Relaxed structures from a DFT study of a Ga dangling bond (backed by three N) near the interface of Si3N4 on the polar faces of Al0.25Ga0.75N

They can include metastable forms and reference structures, such as a clean host or a free molecule. Learned potentials proposed many of the starting structures, and made any amorphous part.

A reaction's end (Al20Ga55H23N146Si50), relaxed in r2SCAN:
294
Lattice="11.4786 0 0 -0.4415 11.4701 0 -0.3003 -0.2072 23.7841" pbc="T T T"
H 7.273 10.325 0.017
N 10.197 1.203 0.474
N 0.043 6.633 0.538
N 9.174 4.409 0.678
N 6.991 1.984 0.781
N 3.832 2.718 0.831
N 0.75 3.524 0.836
N 6.09 5.029 0.764
N 2.126 8.901 0.835
N 10.563 9.684 0.814
N 4.304 11.083 0.775
N 1.636 0.42 0.942
N 3.102 5.808 0.941
N 8.304 7.374 0.915
N 5.244 8.045 0.904
N 7.468 10.427 1.002
Ga 8.742 2.501 1.24
Ga 10.141 7.86 1.325
Al 9.25 10.972 1.308
Ga 6.535 0.281 1.42
Ga 3.36 0.898 1.434
Al 0.405 1.682 1.352
Ga 5.688 3.192 1.393
Ga 10.952 4.875 1.396
Ga 7.836 5.574 1.441
Al 4.764 6.272 1.444
Ga 1.792 7.052 1.369
Al 0.84 10.191 1.407
Ga 2.579 4.1 1.452
Ga 6.987 8.635 1.536
Ga 3.902 9.334 1.49
N 8.792 2.519 3.249
N 9.23 10.941 3.227
N 0.361 1.759 3.268
N 10.967 4.849 3.308
N 10.106 7.846 3.286
N 0.864 10.081 3.318
N 6.528 0.21 3.368
N 3.493 0.959 3.381
N 5.663 3.325 3.353
N 2.578 4.06 3.401
N 7.827 5.551 3.364
N 4.826 6.332 3.367
N 1.738 7.116 3.368
N 6.95 8.617 3.444
N 3.899 9.325 3.416
Ga 1.686 0.449 3.917
Ga 10.1 1.246 3.937
Ga 6.999 2.018 3.926
Ga 9.205 4.29 3.947
Al 3.044 5.833 3.921
Ga 10.55 9.653 3.924
Ga 3.904 2.759 3.986
Ga 0.807 3.522 3.964
Al 6.089 5.061 3.969
Ga -0.03 6.613 3.987
Ga 8.335 7.347 3.97
Al 5.218 8.082 4.008
Al 2.139 8.86 3.992
Ga 7.458 10.438 3.962
Ga 4.346 11.148 4.03
N 3.002 5.848 5.848
N 1.698 0.465 5.892
N 10.102 1.233 5.891
N 6.99 1.963 5.897
N 3.898 2.756 5.93
N 0.779 3.548 5.92
N 9.258 4.305 5.897
N 6.11 5.047 5.855
N -0.027 6.562 5.939
N 8.341 7.365 5.906
N 5.195 8.134 5.887
N 2.167 8.857 5.894
N 10.542 9.655 5.875
N 7.427 10.46 5.913
N 4.372 11.135 5.984
Al 6.554 0.219 6.524
Ga 8.764 2.505 6.507
Ga 5.673 3.264 6.532
Ga 2.572 4.056 6.525
Al 10.987 4.806 6.522
Ga 7.878 5.563 6.492
Ga 4.778 6.325 6.514
Al 1.724 7.101 6.489
Ga 10.118 7.878 6.528
Ga 6.981 8.647 6.497
Al 3.897 9.369 6.518
Ga 0.836 10.15 6.548
Ga 9.217 10.92 6.534
Ga 3.456 0.97 6.563
Ga 0.389 1.743 6.558
N 6.546 0.221 8.428
N 8.759 2.509 8.447
N 10.999 4.794 8.419
N 7.833 5.56 8.427
N 1.731 7.104 8.379
N 6.952 8.629 8.44
N 3.928 9.333 8.408
N 3.429 1.01 8.533
N 0.424 1.704 8.532
N 5.635 3.29 8.491
N 2.613 4.013 8.491
N 4.833 6.322 8.472
N 10.114 7.917 8.47
N 0.854 10.199 8.524
N 9.222 10.918 8.482
Ga 9.204 4.317 9.026
Al 6.114 5.04 9.046
Ga -0.033 6.608 9.027
Ga 8.322 7.366 9.012
Al 5.23 8.097 9.026
Ga 4.322 11.136 9.048
Ga 10.087 1.24 9.1
Ga 6.985 2.003 9.092
Al 3.905 2.769 9.105
Ga 0.844 3.519 9.143
Ga 3.027 5.825 9.087
Ga 2.161 8.864 9.114
Ga 7.441 10.41 9.074
Al 1.723 0.458 9.173
Ga 10.565 9.699 9.189
N 9.198 4.32 10.948
N 6.136 5.013 10.936
N -0.01 6.648 10.949
N 8.352 7.389 10.92
N 5.221 8.098 10.912
N 10.065 1.301 11.033
N 3.91 2.782 11.016
N 2.973 5.858 11.034
N 7.453 10.41 11.028
N 4.282 11.049 10.992
N 1.711 0.461 11.114
N 7.042 1.983 11.064
N 2.19 8.815 11.082
N 0.819 3.493 11.153
N 10.569 9.764 11.208
Ga 10.967 4.874 11.53
Ga 6.493 0.157 11.582
Ga 3.522 0.976 11.643
Al 8.79 2.585 11.575
Ga 5.689 3.25 11.649
Ga 7.867 5.63 11.58
Ga 4.795 6.285 11.554
Ga 10.105 7.909 11.604
Ga 6.995 8.605 11.563
Al 3.941 9.272 11.611
Al 0.338 1.699 11.668
Al 1.674 7.082 11.678
Ga 2.604 4.09 11.786
Ga 9.14 11.036 11.764
Ga 0.95 10.118 11.875
H 0.043 1.389 13.22
H 4.09 1.161 13.29
H 2.356 2.225 13.277
N 6.111 -0.09 13.395
N 8.945 2.954 13.38
N 5.022 6.131 13.447
H 1.866 1.689 13.457
N 10.792 5.212 13.454
N 8.078 5.782 13.494
N 1.392 7.168 13.548
N 9.995 7.83 13.497
N 6.986 8.296 13.45
N 4.058 8.703 13.557
N 5.582 3.181 13.702
N 2.954 4.337 13.663
N 9.024 -0.004 13.797
N 1.577 9.848 13.821
H -0.02 4.544 13.874
Si 9.144 4.573 13.933
H 4.268 9.641 13.942
H 6.548 3.406 13.961
Si 8.397 7.425 14.007
Si 5.494 7.636 14.042
Si -0.214 6.851 14.118
Si 4.567 4.678 14.203
Si 5.505 1.28 14.338
H 0.403 2.652 14.303
Si 2.387 8.353 14.318
H 9.327 10.98 14.347
Si 6.956 11.174 14.48
Si 8.807 1.724 14.553
N 0.539 3.391 14.999
N 7.212 1.377 15.081
Si 2.167 3.912 15.115
Si 0.876 10.595 15.12
N 1.497 0.797 15.394
N 10.651 10.635 15.544
N 9.192 4.328 15.601
N 4.627 0.429 15.748
N 3.353 2.726 15.685
N 8.463 7.859 15.716
N 10.067 1.838 15.77
N 5.687 7.657 15.755
N 6.59 10.177 15.795
N 4.704 4.831 15.939
N -0.385 6.796 15.871
Si 10.599 3.457 16.027
N 2.804 8.049 16.006
Si -0.135 0.801 16.14
Si 3.01 1.167 16.144
H 9.034 5.123 16.206
N 1.944 5.253 16.251
Si 7.034 8.59 16.299
Si 4.368 7.927 16.749
Si 4.53 3.332 16.815
Si 9.802 7.586 16.753
N 1.274 10.017 16.757
Si 5.258 10.861 16.767
H 6.389 2.029 16.885
Si 0.493 5.751 17.007
Si 3.443 5.388 17.052
Si -0.375 10.196 17.165
N 4.242 9.571 17.394
N 11.064 4.207 17.468
Si 2.506 9.164 17.455
N 5.681 2.344 17.557
H 6.806 6.047 17.692
N 2.588 1.346 17.792
N 10.294 8.913 17.805
N -0.16 0.315 17.867
N 9.394 6.434 17.944
N 6.85 0.118 18.027
N 3.491 3.991 18.041
N 4.051 6.697 17.95
N 7.082 8.762 18.013
H 2.022 0.613 18.193
N 0.601 6.744 18.445
H 8.741 2.136 18.5
Si 7.923 5.992 18.648
Si 7.365 10.357 18.735
Si 2.664 2.73 18.79
Si 10.055 3.884 18.908
Si 5.913 1.275 18.997
N 9.632 2.204 18.986
N 8.349 4.427 19.194
Si 10.562 6.51 19.228
N 2.102 8.847 19.193
Si 10.35 0.683 19.284
N 8.97 10.668 19.37
Si 10.103 9.294 19.506
Si 6.496 8.123 19.575
Si 4.269 6.278 19.674
N 4.973 -0.06 19.809
N 1.286 3.025 19.818
Si 1.601 7.265 19.795
N 10.922 4.975 19.934
N 3.794 2.308 19.988
N 5.419 4.905 20.016
N 2.56 5.856 20.127
N 7.494 6.86 20.105
N 4.888 7.922 20.127
N 6.389 2.479 20.217
N 9.897 7.767 20.178
N 6.632 9.754 20.175
Si 7.105 4.044 20.29
N 2.136 0.317 20.366
Si 1.713 10.062 20.438
Si 1.118 4.651 20.467
N -0.033 9.887 20.459
Si 3.769 0.745 20.65
Si 4.887 3.373 20.607
Si 4.777 9.739 20.657
Si 1.122 1.596 20.907
N 10.982 0.935 21
H -0.391 10.702 20.973
Si 8.69 7.371 21.325
N 0.704 7.368 21.417
H 0.164 8.232 21.376
N 3.134 9.877 21.532
Si 7.257 10.094 21.772
N 8.364 0.282 22.018
N 7.345 4.317 22.031
N 0.772 4.829 22.182
N 9.543 6.029 22.219
N 8.203 8.746 22.177
N 4.068 0.943 22.33
N 4.507 3.649 22.266
N 5.527 10.149 22.263
H 7.562 0.823 22.364
Si 9.804 1.257 22.374
N 1.664 2.297 22.393
N 10.105 3.037 22.378
H 5.473 6.143 22.391
Si -0.164 6.242 22.5
Si 8.955 4.404 22.686
Si 5.764 4.751 22.793
Si 4.046 10.829 22.809
Si 3.42 2.415 22.894
Si 0.368 3.351 22.896
H 1.902 8.674 23.598
H 10.21 9.455 23.574
H 7.947 7.326 23.688
H 4.973 7.898 23.668

A reaction's end (Al20Ga55H23N146Si50), relaxed in HSE06:
294
Lattice="11.4786 0 0 -0.4415 11.4701 0 -0.3003 -0.2072 23.7841" pbc="T T T"
H 7.304 10.319 0.021
N 10.199 1.202 0.476
N 0.04 6.632 0.533
N 9.174 4.409 0.677
N 6.993 1.982 0.802
N 3.832 2.716 0.83
N 0.752 3.524 0.836
N 6.09 5.027 0.762
N 2.125 8.902 0.847
N 10.565 9.683 0.829
N 4.306 11.077 0.77
N 8.307 7.374 0.92
N 5.245 8.043 0.915
N 1.638 0.418 0.959
N 3.101 5.808 0.964
N 7.474 10.422 1.008
Ga 8.745 2.499 1.243
Ga 10.143 7.859 1.333
Al 9.254 10.972 1.321
Ga 6.539 0.275 1.421
Ga 3.365 0.896 1.435
Al 0.407 1.681 1.357
Ga 5.688 3.192 1.395
Ga 10.953 4.874 1.393
Ga 7.835 5.574 1.44
Ga 1.789 7.052 1.374
Al 0.841 10.192 1.425
Ga 2.58 4.096 1.457
Al 4.765 6.269 1.453
Ga 6.99 8.633 1.543
Ga 3.902 9.331 1.496
N 9.232 10.94 3.237
N 0.361 1.759 3.274
N 8.795 2.518 3.253
N 10.967 4.849 3.307
N 10.106 7.843 3.293
N 0.865 10.079 3.332
N 6.529 0.206 3.37
N 3.497 0.958 3.384
N 5.663 3.324 3.356
N 2.578 4.056 3.405
N 7.829 5.549 3.365
N 4.829 6.331 3.374
N 1.736 7.115 3.372
N 3.9 9.324 3.421
N 6.952 8.615 3.451
Ga 1.69 0.45 3.917
Ga 10.102 1.245 3.942
Ga 7 2.015 3.924
Ga 9.206 4.289 3.949
Al 3.044 5.831 3.919
Ga 10.551 9.649 3.931
Ga 3.906 2.758 3.99
Ga 0.806 3.523 3.966
Al 6.092 5.058 3.973
Ga -0.03 6.609 3.993
Ga 8.334 7.343 3.976
Al 5.219 8.081 4.013
Al 2.142 8.856 3.998
Ga 7.457 10.437 3.967
Ga 4.348 11.146 4.035
N 3.003 5.845 5.849
N 1.699 0.464 5.894
N 10.103 1.231 5.895
N 6.991 1.961 5.897
N 3.898 2.754 5.933
N 0.779 3.546 5.922
N 9.258 4.303 5.9
N 6.112 5.045 5.859
N -0.027 6.56 5.943
N 8.341 7.363 5.912
N 5.197 8.131 5.892
N 2.168 8.855 5.9
N 10.543 9.652 5.882
N 7.428 10.457 5.918
N 4.372 11.133 5.988
Al 6.555 0.216 6.528
Ga 8.765 2.502 6.509
Ga 5.673 3.261 6.532
Ga 2.572 4.055 6.525
Al 10.988 4.803 6.526
Ga 7.879 5.561 6.496
Ga 4.778 6.322 6.513
Al 1.726 7.096 6.491
Ga 10.118 7.876 6.534
Ga 6.981 8.646 6.501
Al 3.899 9.366 6.521
Ga 0.837 10.149 6.55
Ga 9.217 10.918 6.538
Ga 3.457 0.968 6.566
Ga 0.391 1.74 6.559
N 6.547 0.219 8.432
N 8.759 2.506 8.449
N 10.999 4.791 8.423
N 7.834 5.557 8.431
N 1.731 7.1 8.382
N 6.952 8.627 8.444
N 3.929 9.33 8.411
N 3.43 1.006 8.535
N 0.424 1.701 8.533
N 5.636 3.287 8.492
N 2.613 4.011 8.49
N 4.832 6.319 8.473
N 10.113 7.914 8.475
N 0.854 10.196 8.525
N 9.221 10.915 8.486
Ga 9.203 4.313 9.028
Al 6.113 5.038 9.049
Ga -0.033 6.605 9.027
Ga 8.32 7.362 9.016
Al 5.231 8.092 9.027
Ga 4.324 11.132 9.05
Ga 10.088 1.237 9.1
Ga 6.986 2.002 9.093
Al 3.905 2.768 9.105
Ga 0.845 3.515 9.142
Ga 3.027 5.822 9.089
Ga 2.161 8.861 9.112
Ga 7.439 10.408 9.078
Al 1.723 0.456 9.174
Ga 10.565 9.697 9.192
N 6.135 5.008 10.939
N 8.351 7.385 10.923
N 5.221 8.092 10.914
N 10.065 1.298 11.033
N 3.91 2.778 11.016
N 9.198 4.317 10.95
N 2.972 5.855 11.035
N -0.012 6.644 10.951
N 7.451 10.407 11.034
N 4.283 11.044 10.993
N 1.712 0.457 11.114
N 7.04 1.98 11.063
N 0.82 3.492 11.148
N 2.187 8.813 11.08
N 10.568 9.761 11.212
Ga 10.968 4.869 11.531
Ga 6.492 0.155 11.586
Ga 3.522 0.971 11.641
Al 8.79 2.582 11.574
Ga 5.688 3.245 11.648
Ga 7.866 5.625 11.581
Ga 4.794 6.28 11.557
Ga 10.103 7.905 11.606
Ga 6.993 8.6 11.567
Al 3.938 9.265 11.607
Al 0.34 1.699 11.662
Al 1.672 7.08 11.679
Ga 2.603 4.085 11.784
Ga 9.139 11.035 11.764
Ga 0.948 10.115 11.874
H 0.046 1.389 13.217
H 4.077 1.157 13.291
H 2.363 2.228 13.288
N 6.111 -0.074 13.401
H 1.852 1.701 13.447
N 8.945 2.951 13.379
N 10.795 5.206 13.456
N 8.08 5.774 13.493
N 5.023 6.117 13.45
N 1.385 7.169 13.549
N 9.989 7.819 13.498
N 6.982 8.283 13.453
N 4.054 8.692 13.556
N 5.577 3.168 13.71
N 2.95 4.333 13.665
N 9.021 0.003 13.804
N 1.574 9.844 13.822
H -0.022 4.54 13.88
Si 9.149 4.568 13.928
H 4.268 9.627 13.938
H 6.54 3.397 13.967
Si 8.393 7.414 14.009
Si 5.49 7.624 14.042
Si -0.22 6.845 14.118
Si 4.56 4.668 14.209
Si 5.51 1.29 14.346
H 0.41 2.65 14.315
Si 2.383 8.353 14.317
H 9.322 10.988 14.354
Si 6.953 11.184 14.486
Si 8.81 1.726 14.556
N 0.543 3.39 15.007
N 7.215 1.381 15.089
Si 2.168 3.915 15.122
Si 0.88 10.595 15.123
N 1.501 0.796 15.396
N 10.657 10.639 15.543
N 9.195 4.322 15.595
N 4.63 0.44 15.749
N 3.352 2.731 15.687
N 8.458 7.853 15.717
N 10.074 1.838 15.768
N 5.683 7.656 15.754
N 6.588 10.18 15.796
N 4.693 4.83 15.943
N -0.393 6.79 15.87
Si 10.601 3.457 16.027
N 2.803 8.049 16.006
Si -0.128 0.801 16.139
Si 3.013 1.171 16.146
H 9.032 5.113 16.202
N 1.937 5.252 16.259
Si 7.029 8.591 16.294
Si 4.368 7.93 16.748
Si 4.521 3.332 16.821
Si 9.799 7.582 16.752
N 1.273 10.017 16.756
Si 5.258 10.866 16.766
H 6.374 2.019 16.887
Si 0.481 5.749 17.009
Si 3.436 5.389 17.055
Si -0.376 10.197 17.163
Si 2.505 9.161 17.449
N 4.238 9.573 17.384
N 11.056 4.212 17.468
N 5.668 2.337 17.558
H 6.804 6.054 17.699
N 2.584 1.354 17.791
N 10.291 8.912 17.798
N -0.16 0.314 17.864
N 9.396 6.431 17.946
N 4.047 6.7 17.95
N 6.836 0.12 18.028
N 3.492 3.996 18.049
N 7.077 8.766 18.01
H 2.017 0.622 18.19
N 0.596 6.745 18.442
H 8.737 2.144 18.527
Si 7.925 5.996 18.652
Si 7.358 10.361 18.729
Si 2.667 2.73 18.795
Si 10.055 3.891 18.908
Si 5.897 1.28 18.998
N 9.641 2.21 18.984
N 8.35 4.432 19.2
Si 10.562 6.514 19.231
N 2.103 8.844 19.186
Si 10.353 0.685 19.282
N 8.966 10.672 19.36
Si 10.098 9.297 19.495
Si 6.494 8.125 19.57
Si 4.267 6.282 19.671
N 4.974 -0.061 19.81
N 1.293 3.031 19.823
Si 1.597 7.264 19.787
N 10.925 4.979 19.934
N 3.802 2.299 19.985
N 5.416 4.909 20.027
N 2.557 5.859 20.123
N 7.491 6.861 20.104
N 4.887 7.927 20.12
N 6.387 2.489 20.211
N 9.89 7.774 20.176
N 6.631 9.755 20.17
Si 7.098 4.056 20.291
N 2.133 0.319 20.36
N -0.032 9.89 20.441
Si 1.713 10.063 20.424
Si 1.12 4.658 20.467
Si 4.887 3.37 20.608
Si 3.766 0.734 20.654
Si 4.778 9.744 20.65
Si 1.124 1.601 20.905
N 10.984 0.935 21.001
H -0.388 10.704 20.956
Si 8.684 7.373 21.322
H 0.147 8.221 21.349
N 0.692 7.362 21.4
N 3.136 9.89 21.519
Si 7.256 10.091 21.767
N 8.371 0.275 22.024
N 7.344 4.319 22.031
N 0.769 4.828 22.182
N 9.539 6.028 22.215
N 8.192 8.741 22.178
H 7.567 0.822 22.345
N 4.063 0.94 22.332
N 4.507 3.642 22.267
N 5.527 10.15 22.254
Si 9.809 1.253 22.378
N 1.664 2.297 22.394
N 10.105 3.033 22.384
H 5.463 6.138 22.392
Si -0.172 6.238 22.492
Si 8.954 4.403 22.687
Si 5.761 4.748 22.79
Si 4.048 10.829 22.804
Si 3.419 2.413 22.892
Si 0.365 3.348 22.896
H 1.893 8.684 23.611
H 10.219 9.46 23.591
H 7.954 7.332 23.695
H 4.975 7.889 23.68

A reaction's end (Al20Ga55H23N146Si50), relaxed in HSE06:
294
Lattice="11.4786 0 0 -0.4415 11.4701 0 -0.3003 -0.2072 23.7841" pbc="T T T"
H 7.303 10.319 0.021
N 10.199 1.202 0.476
N 0.041 6.632 0.534
N 9.174 4.409 0.678
N 6.993 1.981 0.803
N 3.832 2.716 0.83
N 0.752 3.523 0.836
N 6.091 5.027 0.763
N 2.125 8.901 0.847
N 10.566 9.683 0.829
N 4.306 11.077 0.771
N 8.308 7.374 0.92
N 5.246 8.043 0.915
N 1.638 0.418 0.96
N 3.101 5.808 0.964
N 7.474 10.422 1.009
Ga 8.745 2.499 1.244
Ga 10.143 7.859 1.333
Al 9.255 10.972 1.321
Ga 6.539 0.275 1.422
Ga 3.365 0.896 1.436
Al 0.407 1.68 1.357
Ga 5.688 3.192 1.396
Ga 10.953 4.873 1.393
Ga 7.835 5.574 1.44
Ga 1.789 7.052 1.374
Al 0.841 10.191 1.425
Ga 2.58 4.096 1.457
Al 4.765 6.269 1.453
Ga 6.99 8.632 1.544
Ga 3.903 9.331 1.496
N 9.232 10.939 3.238
N 0.362 1.759 3.274
N 8.796 2.518 3.253
N 10.967 4.848 3.307
N 10.106 7.843 3.294
N 0.865 10.079 3.332
N 6.529 0.206 3.371
N 3.497 0.958 3.384
N 5.663 3.324 3.356
N 2.578 4.056 3.405
N 7.829 5.549 3.365
N 4.83 6.33 3.374
N 1.736 7.115 3.372
N 3.901 9.324 3.422
N 6.952 8.615 3.451
Ga 1.69 0.45 3.918
Ga 10.102 1.245 3.942
Ga 7.001 2.015 3.925
Ga 9.206 4.289 3.95
Al 3.044 5.831 3.919
Ga 10.551 9.649 3.931
Ga 3.906 2.758 3.99
Ga 0.806 3.523 3.966
Al 6.092 5.057 3.974
Ga -0.03 6.609 3.993
Ga 8.335 7.343 3.976
Al 5.219 8.08 4.013
Al 2.142 8.856 3.998
Ga 7.457 10.437 3.968
Ga 4.348 11.146 4.036
N 3.003 5.845 5.849
N 1.7 0.464 5.894
N 10.103 1.231 5.895
N 6.992 1.961 5.898
N 3.898 2.754 5.934
N 0.779 3.546 5.922
N 9.258 4.303 5.9
N 6.112 5.045 5.859
N -0.027 6.56 5.944
N 8.341 7.363 5.912
N 5.197 8.131 5.892
N 2.168 8.855 5.9
N 10.543 9.652 5.882
N 7.428 10.457 5.919
N 4.373 11.133 5.988
Al 6.555 0.216 6.528
Ga 8.765 2.502 6.509
Ga 5.673 3.261 6.533
Ga 2.572 4.054 6.526
Al 10.988 4.803 6.526
Ga 7.879 5.561 6.496
Ga 4.779 6.322 6.514
Al 1.726 7.096 6.491
Ga 10.118 7.875 6.534
Ga 6.981 8.646 6.502
Al 3.9 9.366 6.521
Ga 9.217 10.918 6.538
Ga 3.457 0.968 6.567
Ga 0.391 1.74 6.56
Ga 0.837 10.149 6.55
N 6.547 0.218 8.432
N 8.76 2.506 8.45
N 10.999 4.791 8.423
N 7.834 5.557 8.431
N 1.731 7.1 8.382
N 6.953 8.627 8.444
N 3.929 9.33 8.412
N 3.431 1.006 8.536
N 0.424 1.701 8.533
N 5.636 3.287 8.492
N 2.614 4.011 8.491
N 4.832 6.318 8.473
N 10.113 7.913 8.475
N 0.854 10.196 8.526
N 9.221 10.915 8.487
Ga 9.204 4.313 9.028
Al 6.114 5.037 9.049
Ga -0.033 6.605 9.028
Ga 8.32 7.362 9.016
Al 5.231 8.092 9.027
Ga 4.324 11.132 9.05
Ga 10.088 1.237 9.1
Ga 6.986 2.002 9.094
Al 3.905 2.768 9.106
Ga 0.846 3.515 9.142
Ga 3.027 5.822 9.089
Ga 2.161 8.86 9.112
Ga 7.44 10.408 9.078
Al 1.723 0.456 9.174
Ga 10.566 9.697 9.193
N 6.135 5.008 10.939
N 8.351 7.385 10.924
N 5.222 8.091 10.915
N 10.066 1.298 11.033
N 3.91 2.778 11.017
N 9.199 4.317 10.95
N 2.972 5.855 11.035
N -0.012 6.644 10.951
N 7.452 10.407 11.034
N 4.283 11.044 10.994
N 1.712 0.457 11.115
N 7.041 1.98 11.064
N 0.82 3.492 11.149
N 2.188 8.812 11.081
N 10.568 9.761 11.212
Ga 10.968 4.869 11.531
Ga 6.492 0.155 11.586
Ga 3.523 0.971 11.642
Al 8.791 2.582 11.575
Ga 5.688 3.245 11.649
Ga 7.867 5.625 11.581
Ga 4.794 6.28 11.557
Ga 10.103 7.905 11.606
Ga 6.994 8.6 11.567
Al 3.938 9.264 11.607
Al 0.341 1.699 11.663
Al 1.673 7.08 11.679
Ga 2.603 4.085 11.785
Ga 9.14 11.035 11.764
Ga 0.949 10.114 11.875
H 0.046 1.389 13.217
H 4.076 1.156 13.291
H 2.363 2.23 13.29
N 6.112 -0.074 13.401
H 1.852 1.702 13.447
N 8.945 2.951 13.379
N 10.795 5.206 13.456
N 8.08 5.774 13.493
N 5.023 6.117 13.45
N 1.385 7.169 13.549
N 9.989 7.819 13.498
N 6.982 8.283 13.453
N 4.054 8.692 13.556
N 5.577 3.168 13.71
N 2.95 4.334 13.666
N 9.021 0.002 13.804
N 1.574 9.844 13.822
H -0.022 4.54 13.881
Si 9.149 4.568 13.929
H 4.268 9.627 13.939
H 6.541 3.397 13.967
Si 8.393 7.414 14.009
Si 5.49 7.624 14.042
Si -0.219 6.845 14.118
Si 4.56 4.668 14.209
Si 5.511 1.29 14.347
H 0.41 2.65 14.315
Si 2.383 8.353 14.317
H 9.322 10.988 14.355
Si 6.954 11.184 14.486
Si 8.81 1.726 14.557
N 0.543 3.391 15.007
N 7.215 1.381 15.09
Si 2.168 3.915 15.122
Si 0.88 10.595 15.123
N 1.502 0.796 15.397
N 10.657 10.639 15.544
N 9.195 4.322 15.596
N 4.631 0.44 15.75
N 3.352 2.731 15.687
N 8.458 7.853 15.717
N 10.075 1.838 15.768
N 5.684 7.656 15.754
N 6.589 10.18 15.796
N 4.693 4.83 15.944
N -0.393 6.79 15.87
Si 10.601 3.457 16.027
N 2.803 8.049 16.007
Si -0.128 0.801 16.139
Si 3.013 1.171 16.146
H 9.032 5.112 16.203
N 1.937 5.252 16.259
Si 7.03 8.591 16.294
Si 4.368 7.93 16.748
Si 4.521 3.332 16.822
Si 9.799 7.582 16.753
N 1.274 10.017 16.757
Si 5.258 10.866 16.767
H 6.375 2.02 16.888
Si 0.481 5.749 17.009
Si 3.436 5.389 17.056
Si -0.375 10.197 17.163
Si 2.506 9.161 17.449
N 4.238 9.573 17.385
N 11.056 4.212 17.468
N 5.669 2.338 17.558
H 6.804 6.054 17.699
N 2.584 1.353 17.791
N 10.291 8.912 17.799
N -0.159 0.314 17.865
N 9.396 6.431 17.946
N 6.837 0.12 18.029
N 3.492 3.995 18.049
N 4.047 6.7 17.95
N 7.077 8.766 18.01
H 2.017 0.622 18.19
N 0.596 6.745 18.442
H 8.738 2.144 18.526
Si 7.925 5.996 18.653
Si 7.358 10.361 18.73
Si 2.667 2.729 18.795
Si 10.055 3.891 18.908
Si 5.898 1.28 18.998
N 9.641 2.21 18.985
N 8.35 4.432 19.2
Si 10.562 6.514 19.231
N 2.104 8.844 19.187
Si 10.353 0.685 19.282
N 8.966 10.672 19.36
Si 10.099 9.297 19.495
Si 6.495 8.125 19.571
Si 4.267 6.281 19.671
N 4.974 -0.061 19.81
N 1.293 3.031 19.823
Si 1.597 7.264 19.787
N 10.925 4.979 19.934
N 3.802 2.299 19.985
N 5.416 4.909 20.027
N 2.557 5.859 20.123
N 7.491 6.861 20.105
N 4.887 7.927 20.121
N 6.387 2.489 20.211
N 9.891 7.774 20.176
N 6.631 9.755 20.171
Si 7.098 4.055 20.291
N 2.133 0.319 20.361
N -0.032 9.89 20.442
Si 1.714 10.063 20.425
Si 1.12 4.658 20.467
Si 4.887 3.37 20.608
Si 3.766 0.734 20.654
Si 4.778 9.744 20.65
Si 1.124 1.601 20.905
N 10.984 0.935 21.001
H -0.388 10.703 20.957
Si 8.685 7.373 21.323
N 0.692 7.362 21.4
H 0.147 8.221 21.35
N 3.136 9.89 21.519
Si 7.256 10.091 21.767
N 8.371 0.274 22.025
N 7.344 4.319 22.032
N 0.769 4.827 22.182
N 9.54 6.028 22.216
N 8.192 8.741 22.178
H 7.567 0.822 22.345
N 4.063 0.94 22.332
N 4.507 3.643 22.267
N 5.527 10.15 22.255
Si 9.809 1.253 22.379
N 1.664 2.297 22.394
N 10.105 3.033 22.385
H 5.464 6.138 22.392
Si -0.172 6.237 22.493
Si 8.954 4.403 22.687
Si 5.761 4.748 22.791
Si 4.048 10.828 22.804
Si 3.419 2.413 22.893
Si 0.366 3.348 22.896
H 1.893 8.683 23.611
H 10.219 9.46 23.591
H 7.954 7.332 23.695
H 4.975 7.888 23.68
